Relaxed structures from a DFT study of F2 adsorbed on bare amorphous InGaZnO4

They can include metastable forms and reference structures, such as a clean host or a free molecule. Learned potentials proposed many of the starting structures, and made any amorphous part.

A slab (F2Ga12H6In12O51Zn12), relaxed in r2SCAN+rVV10 with the first 49 atoms held:
95
Lattice="10.829 0 0 0.3179 10.7511 0 0 0 28" pbc="T T F"
H 6.159 1.301 5.038
H 9.985 6.903 5
O 6.706 1.677 5.732
H 1.831 8.44 5.737
O 10.09 6.826 5.95
H 6.772 5.285 6.134
O 8.868 9.608 6.05
O 2.513 8.651 6.381
H 3.297 10.146 6.561
Zn 3.717 7.121 6.902
Zn 6.086 3.032 7.03
O 6.423 4.947 6.963
O 2.601 5.678 7.016
In 7.698 0.346 7.124
Zn 0.766 6.134 7.088
Ga 9.493 8.29 7.071
O 3.888 10.652 7.162
O 5.386 7.717 7.442
O 4.489 2.702 8.114
O 0.259 7.92 8.051
O 1.716 3.176 8.243
Zn 1.709 9.127 8.236
Ga 4.83 9.322 8.173
O 7.258 2.042 8.269
In 2.622 1.39 8.402
H 9.552 5.044 8.396
O 10.501 5.272 8.447
O 8.415 7.617 8.45
O 6.345 10.305 8.376
In 3.377 4.463 8.578
In 6.727 6.307 8.645
O 9.246 10.389 8.787
O 0.994 0.127 8.881
O 3.435 8.629 9.243
In 5.629 1.426 9.6
O 8.09 4.944 9.619
O 4.987 5.459 9.582
Ga 10.218 0.599 9.681
O 9.913 2.411 9.734
Zn 8.079 2.971 9.749
In 10.23 7.105 9.838
In 7.68 9.351 9.783
In 0.573 3.853 9.89
O 3.678 0.929 10.12
O 2.184 5.177 10.183
Zn 4.381 7.154 10.381
O 6.287 7.765 10.385
O 6.467 2.804 10.964
Zn 2.419 8.977 10.968
O 6.558 0.079 10.991
O 8.847 8.26 11.044
O 0.631 8.292 11.144
Zn 5.756 4.618 11.245
O 10.463 5.485 11.181
O 1.487 2.433 11.389
Ga 8.729 4.984 11.419
O 9.966 0.157 11.535
Ga 2.93 1.263 11.798
O 3.297 7.365 11.942
Ga 7.277 7.537 12.113
In 2.332 5.528 12.211
O 7.213 5.67 12.181
Ga 10.142 9.046 12.244
O 9.015 3.366 12.272
O 2.958 10.251 12.275
In 10.619 1.923 12.525
O 4.272 4.683 12.594
In 6.454 1.178 12.664
O 4.386 1.743 12.875
O 5.972 8.314 13.17
O 8.809 7.83 13.33
Zn 4.065 8.53 13.399
Ga 4.827 3.352 13.657
O 1.475 1.447 13.893
O 1.263 4.803 13.858
O 6.598 2.929 13.968
Ga 8.364 3.442 14.033
O 10.799 9.661 13.954
Zn 1.978 10.327 13.983
O 7.591 10.657 14.126
O 9.509 2.005 14.403
Zn 9.099 0.141 14.457
O 2.573 8.642 14.628
Ga 6.684 9.129 14.683
O 8.928 5.048 14.771
Ga 8.696 7 14.948
Zn 0.89 8.057 14.896
In 1.713 3.029 15.071
F 5.053 9.821 15.095
Ga 10.769 5.158 15.231
O 3.853 3.434 15.322
O 10.476 6.933 15.609
O 7.471 7.965 15.819
F 4.221 2.192 15.981
O 0.582 3.961 16.401

A slab (F2Ga12H6In12O51Zn12), relaxed in r2SCAN+rVV10 with the first 49 atoms held:
95
Lattice="10.829 0 0 0.3179 10.7511 0 0 0 28" pbc="T T F"
H 6.159 1.301 5.038
H 9.985 6.903 5
O 6.706 1.677 5.732
H 1.831 8.44 5.737
O 10.09 6.826 5.95
H 6.772 5.285 6.134
O 8.868 9.608 6.05
O 2.513 8.651 6.381
H 3.297 10.146 6.561
Zn 3.717 7.121 6.902
Zn 6.086 3.032 7.03
O 6.423 4.947 6.963
O 2.601 5.678 7.016
In 7.698 0.346 7.124
Zn 0.766 6.134 7.088
Ga 9.493 8.29 7.071
O 3.888 10.652 7.162
O 5.386 7.717 7.442
O 4.489 2.702 8.114
O 0.259 7.92 8.051
O 1.716 3.176 8.243
Zn 1.709 9.127 8.236
Ga 4.83 9.322 8.173
O 7.258 2.042 8.269
In 2.622 1.39 8.402
H 9.552 5.044 8.396
O 10.501 5.272 8.447
O 8.415 7.617 8.45
O 6.345 10.305 8.376
In 3.377 4.463 8.578
In 6.727 6.307 8.645
O 9.246 10.389 8.787
O 0.994 0.127 8.881
O 3.435 8.629 9.243
In 5.629 1.426 9.6
O 8.09 4.944 9.619
O 4.987 5.459 9.582
Ga 10.218 0.599 9.681
O 9.913 2.411 9.734
Zn 8.079 2.971 9.749
In 10.23 7.105 9.838
In 7.68 9.351 9.783
In 0.573 3.853 9.89
O 3.678 0.929 10.12
O 2.184 5.177 10.183
Zn 4.381 7.154 10.381
O 6.287 7.765 10.385
O 6.467 2.804 10.964
Zn 2.419 8.977 10.968
O 6.493 0.067 10.983
O 0.595 8.431 10.976
O 10.431 5.519 11.187
Zn 5.709 4.566 11.276
O 8.81 8.287 11.265
O 1.469 2.45 11.416
Ga 8.717 4.953 11.437
O 10.071 0.29 11.52
Ga 2.909 1.295 11.774
O 3.237 7.334 11.923
Ga 7.135 7.469 12.11
Ga 10.223 9.288 12.107
In 2.416 5.383 12.223
O 7.179 5.633 12.153
O 2.922 10.269 12.277
O 9.072 3.414 12.403
In 6.354 1.254 12.614
O 4.343 4.691 12.644
In 10.657 1.995 12.687
O 4.319 1.847 12.814
O 5.858 8.455 13.141
F 8.247 10.414 13.193
Zn 3.985 8.584 13.27
O 1.292 4.548 13.747
O 8.184 7.741 13.716
O 6.579 2.899 13.932
Ga 4.747 3.365 13.857
O 10.817 9.494 13.885
Zn 1.975 10.395 14.018
O 1.361 1.46 14.059
Ga 8.324 3.359 14.134
Ga 7.096 9.226 14.262
F 5.819 0.067 14.439
O 9.323 1.809 14.439
O 2.737 8.792 14.708
Zn 1.11 7.992 14.774
Zn 9.555 10.712 14.828
O 8.938 4.965 14.898
Ga 10.854 4.903 15.098
Ga 8.922 6.898 15.109
In 2.068 2.995 15.243
O 10.76 6.729 15.294
O 3.989 3.378 15.461
O 8.192 9.511 15.773
O 0.546 3.727 16.322
O 8.595 8.229 16.399

A slab (F2Ga12H6In12O51Zn12), relaxed in r2SCAN+rVV10 with the first 49 atoms held:
95
Lattice="10.829 0 0 0.3179 10.7511 0 0 0 28" pbc="T T F"
H 6.159 1.301 5.038
H 9.985 6.903 5
O 6.706 1.677 5.732
H 1.831 8.44 5.737
O 10.09 6.826 5.95
H 6.772 5.285 6.134
O 8.868 9.608 6.05
O 2.513 8.651 6.381
H 3.297 10.146 6.561
Zn 3.717 7.121 6.902
Zn 6.086 3.032 7.03
O 6.423 4.947 6.963
O 2.601 5.678 7.016
In 7.698 0.346 7.124
Zn 0.766 6.134 7.088
Ga 9.493 8.29 7.071
O 3.888 10.652 7.162
O 5.386 7.717 7.442
O 4.489 2.702 8.114
O 0.259 7.92 8.051
O 1.716 3.176 8.243
Zn 1.709 9.127 8.236
Ga 4.83 9.322 8.173
O 7.258 2.042 8.269
In 2.622 1.39 8.402
H 9.552 5.044 8.396
O 10.501 5.272 8.447
O 8.415 7.617 8.45
O 6.345 10.305 8.376
In 3.377 4.463 8.578
In 6.727 6.307 8.645
O 9.246 10.389 8.787
O 0.994 0.127 8.881
O 3.435 8.629 9.243
In 5.629 1.426 9.6
O 8.09 4.944 9.619
O 4.987 5.459 9.582
Ga 10.218 0.599 9.681
O 9.913 2.411 9.734
Zn 8.079 2.971 9.749
In 10.23 7.105 9.838
In 7.68 9.351 9.783
In 0.573 3.853 9.89
O 3.678 0.929 10.12
O 2.184 5.177 10.183
Zn 4.381 7.154 10.381
O 6.287 7.765 10.385
O 6.467 2.804 10.964
Zn 2.419 8.977 10.968
O 0.59 8.483 10.873
O 6.566 0.061 11.019
O 10.425 5.541 11.199
Zn 5.693 4.553 11.291
O 8.792 8.289 11.263
O 1.506 2.453 11.405
Ga 8.7 4.983 11.424
O 9.947 0.325 11.496
Ga 2.937 1.262 11.813
O 3.226 7.313 11.923
Ga 10.234 9.294 12.024
Ga 7.078 7.504 12.107
In 2.375 5.384 12.234
O 7.164 5.667 12.175
O 9.033 3.407 12.312
O 2.883 10.248 12.289
In 10.668 2.004 12.638
O 4.275 4.575 12.608
In 6.47 1.225 12.662
O 4.397 1.685 12.879
O 5.715 8.402 13.231
Zn 3.773 8.458 13.428
O 8.218 7.819 13.68
O 10.717 9.614 13.737
Ga 4.716 3.281 13.85
O 1.239 4.675 13.808
O 6.57 2.925 13.93
O 1.426 1.497 13.98
Zn 1.867 10.392 13.992
Ga 8.327 3.348 14.058
O 7.551 10.708 14.277
O 9.412 1.903 14.381
Ga 6.969 9.038 14.39
Zn 9.172 0.07 14.823
O 2.462 8.77 14.785
O 8.926 4.909 14.853
Ga 8.71 6.726 15.032
In 1.983 3.035 15.239
Ga 10.862 5.066 15.2
Zn 0.628 8.44 15.232
O 3.933 3.314 15.438
O 10.464 6.848 15.528
O 7.295 7.77 15.876
F 10.221 9.717 16.234
O 0.565 3.862 16.388
F 7.069 7.957 17.281

A slab (F2Ga12H6In12O51Zn12), relaxed in r2SCAN+rVV10 with the first 49 atoms held:
95
Lattice="10.829 0 0 0.3179 10.7511 0 0 0 28" pbc="T T F"
H 6.159 1.301 5.038
H 9.985 6.903 5
O 6.706 1.677 5.732
H 1.831 8.44 5.737
O 10.09 6.826 5.95
H 6.772 5.285 6.134
O 8.868 9.608 6.05
O 2.513 8.651 6.381
H 3.297 10.146 6.561
Zn 3.717 7.121 6.902
Zn 6.086 3.032 7.03
O 6.423 4.947 6.963
O 2.601 5.678 7.016
In 7.698 0.346 7.124
Zn 0.766 6.134 7.088
Ga 9.493 8.29 7.071
O 3.888 10.652 7.162
O 5.386 7.717 7.442
O 4.489 2.702 8.114
O 0.259 7.92 8.051
O 1.716 3.176 8.243
Zn 1.709 9.127 8.236
Ga 4.83 9.322 8.173
O 7.258 2.042 8.269
In 2.622 1.39 8.402
H 9.552 5.044 8.396
O 10.501 5.272 8.447
O 8.415 7.617 8.45
O 6.345 10.305 8.376
In 3.377 4.463 8.578
In 6.727 6.307 8.645
O 9.246 10.389 8.787
O 0.994 0.127 8.881
O 3.435 8.629 9.243
In 5.629 1.426 9.6
O 8.09 4.944 9.619
O 4.987 5.459 9.582
Ga 10.218 0.599 9.681
O 9.913 2.411 9.734
Zn 8.079 2.971 9.749
In 10.23 7.105 9.838
In 7.68 9.351 9.783
In 0.573 3.853 9.89
O 3.678 0.929 10.12
O 2.184 5.177 10.183
Zn 4.381 7.154 10.381
O 6.287 7.765 10.385
O 6.467 2.804 10.964
Zn 2.419 8.977 10.968
O 6.563 0.066 11.006
O 0.615 8.408 10.988
O 10.43 5.524 11.189
O 8.836 8.293 11.177
Zn 5.694 4.554 11.292
O 1.504 2.469 11.411
Ga 8.694 4.999 11.425
O 9.992 0.288 11.534
Ga 2.92 1.268 11.794
O 3.232 7.314 11.915
Ga 7.113 7.516 12.12
Ga 10.217 9.246 12.07
In 2.368 5.392 12.226
O 7.149 5.666 12.159
O 9.024 3.424 12.317
O 2.864 10.262 12.288
In 10.663 2.052 12.628
O 4.258 4.57 12.6
In 6.382 1.177 12.672
O 4.342 1.687 12.898
O 5.778 8.387 13.242
Zn 3.889 8.481 13.351
O 8.345 7.835 13.552
O 1.213 4.717 13.81
O 6.533 2.896 13.911
Ga 4.693 3.291 13.852
O 10.674 9.585 13.866
O 1.375 1.508 14.015
Zn 1.886 10.419 14.01
Ga 8.272 3.378 14.051
O 7.447 10.628 14.23
Zn 9 0.105 14.42
O 9.385 1.929 14.367
Ga 7.019 8.875 14.535
O 2.513 8.743 14.665
O 8.855 4.959 14.829
Zn 0.83 8.046 14.822
Ga 8.589 6.817 15.094
In 1.952 3.083 15.236
Ga 10.749 5.047 15.16
O 3.902 3.329 15.439
O 10.444 6.853 15.474
O 7.403 7.854 15.994
O 0.476 3.852 16.35
F 7.875 3.349 16.562
F 7.253 2.177 17.047

A slab (F2Ga12H6In12O51Zn12), relaxed in r2SCAN+rVV10 with the first 49 atoms held:
95
Lattice="10.829 0 0 0.3179 10.7511 0 0 0 28" pbc="T T F"
H 6.159 1.301 5.038
H 9.985 6.903 5
O 6.706 1.677 5.732
H 1.831 8.44 5.737
O 10.09 6.826 5.95
H 6.772 5.285 6.134
O 8.868 9.608 6.05
O 2.513 8.651 6.381
H 3.297 10.146 6.561
Zn 3.717 7.121 6.902
Zn 6.086 3.032 7.03
O 6.423 4.947 6.963
O 2.601 5.678 7.016
In 7.698 0.346 7.124
Zn 0.766 6.134 7.088
Ga 9.493 8.29 7.071
O 3.888 10.652 7.162
O 5.386 7.717 7.442
O 4.489 2.702 8.114
O 0.259 7.92 8.051
O 1.716 3.176 8.243
Zn 1.709 9.127 8.236
Ga 4.83 9.322 8.173
O 7.258 2.042 8.269
In 2.622 1.39 8.402
H 9.552 5.044 8.396
O 10.501 5.272 8.447
O 8.415 7.617 8.45
O 6.345 10.305 8.376
In 3.377 4.463 8.578
In 6.727 6.307 8.645
O 9.246 10.389 8.787
O 0.994 0.127 8.881
O 3.435 8.629 9.243
In 5.629 1.426 9.6
O 8.09 4.944 9.619
O 4.987 5.459 9.582
Ga 10.218 0.599 9.681
O 9.913 2.411 9.734
Zn 8.079 2.971 9.749
In 10.23 7.105 9.838
In 7.68 9.351 9.783
In 0.573 3.853 9.89
O 3.678 0.929 10.12
O 2.184 5.177 10.183
Zn 4.381 7.154 10.381
O 6.287 7.765 10.385
O 6.467 2.804 10.964
Zn 2.419 8.977 10.968
O 6.563 0.066 11.006
O 0.615 8.408 10.987
O 10.43 5.524 11.189
O 8.836 8.293 11.178
Zn 5.694 4.554 11.292
O 1.504 2.469 11.411
Ga 8.694 4.999 11.425
O 9.992 0.288 11.534
Ga 2.92 1.268 11.794
O 3.232 7.314 11.915
Ga 7.113 7.517 12.12
Ga 10.218 9.246 12.07
In 2.368 5.393 12.226
O 7.149 5.666 12.159
O 9.024 3.424 12.317
O 2.864 10.262 12.288
In 10.663 2.052 12.628
O 4.258 4.57 12.6
In 6.383 1.177 12.672
O 4.342 1.687 12.898
O 5.778 8.387 13.242
Zn 3.889 8.481 13.351
O 8.345 7.834 13.553
O 1.213 4.717 13.81
O 6.532 2.896 13.912
Ga 4.693 3.291 13.852
O 10.674 9.584 13.865
O 1.375 1.508 14.014
Zn 1.886 10.419 14.01
Ga 8.272 3.377 14.051
O 7.446 10.628 14.231
Zn 9 0.104 14.42
O 9.385 1.928 14.366
Ga 7.018 8.875 14.535
O 2.512 8.743 14.665
O 8.854 4.959 14.829
Zn 0.83 8.046 14.822
Ga 8.589 6.817 15.095
In 1.952 3.084 15.236
Ga 10.75 5.048 15.16
O 3.902 3.33 15.438
O 10.444 6.854 15.474
O 7.402 7.854 15.994
O 0.476 3.853 16.35
F 7.897 3.348 16.561
F 7.295 2.169 17.057

A slab (F2Ga12H6In12O51Zn12), relaxed in r2SCAN+rVV10 with the first 49 atoms held:
95
Lattice="10.829 0 0 0.3179 10.7511 0 0 0 28" pbc="T T F"
H 6.159 1.301 5.038
H 9.985 6.903 5
O 6.706 1.677 5.732
H 1.831 8.44 5.737
O 10.09 6.826 5.95
H 6.772 5.285 6.134
O 8.868 9.608 6.05
O 2.513 8.651 6.381
H 3.297 10.146 6.561
Zn 3.717 7.121 6.902
Zn 6.086 3.032 7.03
O 6.423 4.947 6.963
O 2.601 5.678 7.016
In 7.698 0.346 7.124
Zn 0.766 6.134 7.088
Ga 9.493 8.29 7.071
O 3.888 10.652 7.162
O 5.386 7.717 7.442
O 4.489 2.702 8.114
O 0.259 7.92 8.051
O 1.716 3.176 8.243
Zn 1.709 9.127 8.236
Ga 4.83 9.322 8.173
O 7.258 2.042 8.269
In 2.622 1.39 8.402
H 9.552 5.044 8.396
O 10.501 5.272 8.447
O 8.415 7.617 8.45
O 6.345 10.305 8.376
In 3.377 4.463 8.578
In 6.727 6.307 8.645
O 9.246 10.389 8.787
O 0.994 0.127 8.881
O 3.435 8.629 9.243
In 5.629 1.426 9.6
O 8.09 4.944 9.619
O 4.987 5.459 9.582
Ga 10.218 0.599 9.681
O 9.913 2.411 9.734
Zn 8.079 2.971 9.749
In 10.23 7.105 9.838
In 7.68 9.351 9.783
In 0.573 3.853 9.89
O 3.678 0.929 10.12
O 2.184 5.177 10.183
Zn 4.381 7.154 10.381
O 6.287 7.765 10.385
O 6.467 2.804 10.964
Zn 2.419 8.977 10.968
O 6.563 0.066 11.005
O 0.615 8.408 10.988
O 10.43 5.524 11.189
O 8.836 8.293 11.177
Zn 5.694 4.554 11.292
O 1.504 2.469 11.411
Ga 8.694 4.999 11.425
O 9.992 0.289 11.534
Ga 2.92 1.268 11.794
O 3.232 7.314 11.915
Ga 7.113 7.517 12.12
Ga 10.218 9.246 12.07
In 2.368 5.393 12.225
O 7.149 5.666 12.159
O 9.024 3.424 12.317
O 2.864 10.262 12.288
In 10.663 2.052 12.629
O 4.258 4.57 12.6
In 6.382 1.177 12.671
O 4.342 1.687 12.898
O 5.778 8.387 13.242
Zn 3.889 8.481 13.35
O 8.345 7.835 13.552
O 1.214 4.717 13.81
O 6.532 2.897 13.911
Ga 4.693 3.291 13.852
O 10.674 9.585 13.865
O 1.374 1.508 14.016
Zn 1.887 10.42 14.01
Ga 8.271 3.378 14.052
O 7.447 10.629 14.23
Zn 9.001 0.105 14.42
O 9.385 1.93 14.368
Ga 7.019 8.876 14.535
O 2.513 8.743 14.665
O 8.856 4.96 14.827
Zn 0.831 8.047 14.822
Ga 8.59 6.818 15.094
In 1.952 3.084 15.237
Ga 10.75 5.048 15.159
O 3.902 3.329 15.439
O 10.445 6.854 15.474
O 7.403 7.855 15.994
O 0.476 3.854 16.35
F 7.873 3.379 16.554
F 7.239 2.226 17.073

A slab (F2Ga12H6In12O51Zn12), relaxed in r2SCAN+rVV10 with the first 49 atoms held:
95
Lattice="10.829 0 0 0.3179 10.7511 0 0 0 28" pbc="T T F"
H 6.159 1.301 5.038
H 9.985 6.903 5
O 6.706 1.677 5.732
H 1.831 8.44 5.737
O 10.09 6.826 5.95
H 6.772 5.285 6.134
O 8.868 9.608 6.05
O 2.513 8.651 6.381
H 3.297 10.146 6.561
Zn 3.717 7.121 6.902
Zn 6.086 3.032 7.03
O 6.423 4.947 6.963
O 2.601 5.678 7.016
In 7.698 0.346 7.124
Zn 0.766 6.134 7.088
Ga 9.493 8.29 7.071
O 3.888 10.652 7.162
O 5.386 7.717 7.442
O 4.489 2.702 8.114
O 0.259 7.92 8.051
O 1.716 3.176 8.243
Zn 1.709 9.127 8.236
Ga 4.83 9.322 8.173
O 7.258 2.042 8.269
In 2.622 1.39 8.402
H 9.552 5.044 8.396
O 10.501 5.272 8.447
O 8.415 7.617 8.45
O 6.345 10.305 8.376
In 3.377 4.463 8.578
In 6.727 6.307 8.645
O 9.246 10.389 8.787
O 0.994 0.127 8.881
O 3.435 8.629 9.243
In 5.629 1.426 9.6
O 8.09 4.944 9.619
O 4.987 5.459 9.582
Ga 10.218 0.599 9.681
O 9.913 2.411 9.734
Zn 8.079 2.971 9.749
In 10.23 7.105 9.838
In 7.68 9.351 9.783
In 0.573 3.853 9.89
O 3.678 0.929 10.12
O 2.184 5.177 10.183
Zn 4.381 7.154 10.381
O 6.287 7.765 10.385
O 6.467 2.804 10.964
Zn 2.419 8.977 10.968
O 6.564 0.067 11.005
O 0.615 8.409 10.986
O 10.431 5.525 11.19
O 8.835 8.293 11.178
Zn 5.693 4.554 11.289
O 1.506 2.47 11.413
Ga 8.695 5.003 11.422
O 9.992 0.29 11.534
Ga 2.921 1.267 11.793
O 3.23 7.312 11.915
Ga 7.113 7.516 12.122
Ga 10.216 9.246 12.07
In 2.366 5.391 12.226
O 7.148 5.663 12.157
O 9.018 3.411 12.29
O 2.862 10.264 12.288
In 10.664 2.053 12.628
O 4.258 4.57 12.599
In 6.38 1.177 12.673
O 4.341 1.688 12.899
O 5.776 8.389 13.239
Zn 3.888 8.477 13.352
O 8.342 7.831 13.556
O 1.208 4.712 13.806
O 6.531 2.895 13.927
Ga 4.69 3.293 13.853
O 10.671 9.587 13.865
O 1.366 1.506 14.021
Ga 8.269 3.389 14.02
Zn 1.884 10.417 14.009
O 7.449 10.628 14.226
Zn 9.002 0.114 14.412
O 9.377 1.943 14.369
Ga 7.019 8.874 14.534
O 2.507 8.739 14.661
O 8.855 4.96 14.79
Zn 0.823 8.043 14.818
Ga 8.58 6.807 15.102
In 1.946 3.086 15.237
Ga 10.737 5.045 15.153
O 3.896 3.333 15.438
O 10.439 6.853 15.475
O 7.39 7.85 15.993
O 0.471 3.858 16.35
F 8.967 5.743 17.668
F 7.835 4.928 17.797

A slab (F2Ga12H6In12O51Zn12), relaxed in r2SCAN+rVV10 with the first 49 atoms held:
95
Lattice="10.829 0 0 0.3179 10.7511 0 0 0 28" pbc="T T F"
H 6.159 1.301 5.038
H 9.985 6.903 5
O 6.706 1.677 5.732
H 1.831 8.44 5.737
O 10.09 6.826 5.95
H 6.772 5.285 6.134
O 8.868 9.608 6.05
O 2.513 8.651 6.381
H 3.297 10.146 6.561
Zn 3.717 7.121 6.902
Zn 6.086 3.032 7.03
O 6.423 4.947 6.963
O 2.601 5.678 7.016
In 7.698 0.346 7.124
Zn 0.766 6.134 7.088
Ga 9.493 8.29 7.071
O 3.888 10.652 7.162
O 5.386 7.717 7.442
O 4.489 2.702 8.114
O 0.259 7.92 8.051
O 1.716 3.176 8.243
Zn 1.709 9.127 8.236
Ga 4.83 9.322 8.173
O 7.258 2.042 8.269
In 2.622 1.39 8.402
H 9.552 5.044 8.396
O 10.501 5.272 8.447
O 8.415 7.617 8.45
O 6.345 10.305 8.376
In 3.377 4.463 8.578
In 6.727 6.307 8.645
O 9.246 10.389 8.787
O 0.994 0.127 8.881
O 3.435 8.629 9.243
In 5.629 1.426 9.6
O 8.09 4.944 9.619
O 4.987 5.459 9.582
Ga 10.218 0.599 9.681
O 9.913 2.411 9.734
Zn 8.079 2.971 9.749
In 10.23 7.105 9.838
In 7.68 9.351 9.783
In 0.573 3.853 9.89
O 3.678 0.929 10.12
O 2.184 5.177 10.183
Zn 4.381 7.154 10.381
O 6.287 7.765 10.385
O 6.467 2.804 10.964
Zn 2.419 8.977 10.968
O 0.619 8.439 10.864
O 6.558 0.068 11.062
O 10.433 5.513 11.167
O 8.823 8.248 11.225
Zn 5.642 4.544 11.319
O 1.443 2.39 11.438
Ga 8.675 5.058 11.401
O 10.02 0.225 11.477
Ga 2.9 1.246 11.756
O 3.212 7.353 11.878
Ga 10.269 9.2 12.024
In 2.208 5.5 12.216
O 7.134 5.693 12.183
Ga 7.064 7.554 12.169
O 2.734 10.298 12.315
O 8.986 3.534 12.37
In 10.495 2.042 12.532
O 4.109 4.619 12.546
In 6.408 1.199 12.777
O 4.265 1.692 12.924
O 5.604 8.224 13.273
F 0.877 6.798 13.371
Zn 3.721 8.462 13.402
O 8.69 1.319 13.54
O 0.961 4.32 13.585
O 8.193 8.016 13.687
Ga 4.52 3.349 13.803
O 10.607 9.491 13.836
O 6.343 3.084 13.865
Ga 8.041 3.664 13.987
Zn 1.722 10.436 13.999
O 0.788 1.425 14.237
Zn 8.934 10.266 14.298
O 7.057 10.534 14.454
O 8.825 5.165 14.694
Ga 10.711 5.33 14.687
Ga 6.651 8.769 14.68
O 8.848 2.172 14.768
O 2.514 8.9 14.807
Zn 0.838 8.101 14.926
In 1.77 2.982 15.018
Ga 8.544 6.96 15.222
O 3.64 3.447 15.37
O 10.383 6.921 15.626
F 0.437 4.194 16.138
O 7.184 7.758 16.102

A slab (Ga12H6In12O51Zn12), relaxed in r2SCAN+rVV10 with the first 49 atoms held:
93
Lattice="10.829 0 0 0.3179 10.7511 0 0 0 28" pbc="T T F"
H 6.159 1.301 5.038
H 9.985 6.903 5
O 6.706 1.677 5.732
H 1.831 8.44 5.737
O 10.09 6.826 5.95
H 6.772 5.285 6.134
O 8.868 9.608 6.05
O 2.513 8.651 6.381
H 3.297 10.146 6.561
Zn 3.717 7.121 6.902
Zn 6.086 3.032 7.03
O 6.423 4.947 6.963
O 2.601 5.678 7.016
In 7.698 0.346 7.124
Zn 0.766 6.134 7.088
Ga 9.493 8.29 7.071
O 3.888 10.652 7.162
O 5.386 7.717 7.442
O 4.489 2.702 8.114
O 0.259 7.92 8.051
O 1.716 3.176 8.243
Zn 1.709 9.127 8.236
Ga 4.83 9.322 8.173
O 7.258 2.042 8.269
In 2.622 1.39 8.402
H 9.552 5.044 8.396
O 10.501 5.272 8.447
O 8.415 7.617 8.45
O 6.345 10.305 8.376
In 3.377 4.463 8.578
In 6.727 6.307 8.645
O 9.246 10.389 8.787
O 0.994 0.127 8.881
O 3.435 8.629 9.243
In 5.629 1.426 9.6
O 8.09 4.944 9.619
O 4.987 5.459 9.582
Ga 10.218 0.599 9.681
O 9.913 2.411 9.734
Zn 8.079 2.971 9.749
In 10.23 7.105 9.838
In 7.68 9.351 9.783
In 0.573 3.853 9.89
O 3.678 0.929 10.12
O 2.184 5.177 10.183
Zn 4.381 7.154 10.381
O 6.287 7.765 10.385
O 6.467 2.804 10.964
Zn 2.419 8.977 10.968
O 0.605 8.398 10.911
O 6.508 0.04 11.008
O 10.397 5.507 11.177
Zn 5.669 4.526 11.288
O 8.795 8.311 11.294
Ga 8.68 4.942 11.442
O 9.878 0.33 11.529
O 1.468 2.683 11.587
Ga 2.806 1.343 11.71
O 3.296 7.425 11.947
Ga 10.285 9.307 11.99
O 2.248 10.525 12.022
Ga 7.168 7.465 12.116
In 2.406 5.511 12.183
O 7.127 5.619 12.16
O 9 3.413 12.418
O 4.183 4.496 12.572
In 10.644 1.982 12.716
In 6.26 0.98 12.753
O 4.203 1.553 12.909
O 5.858 8.329 13.183
Zn 3.95 8.552 13.468
O 1.056 5.955 13.747
Ga 4.525 3.181 13.826
O 8.39 7.484 13.778
O 10.646 9.318 13.82
O 6.368 2.721 13.94
Zn 2.259 10.259 13.966
Ga 8.121 3.204 14.058
O 1.221 1.292 14.21
O 0.563 4.611 14.18
Zn 10.518 7.429 14.246
O 7.491 10.435 14.251
O 9.273 1.784 14.38
Zn 9.385 10.683 14.416
Ga 6.998 8.71 14.584
O 8.44 4.588 15.244
O 3.633 3.381 15.349
In 1.72 2.886 15.417
Ga 8.138 6.443 15.374
Ga 10.29 4.769 15.785
O 9.962 6.572 15.897
O 6.93 7.61 16.021
O 0.296 3.509 16.696
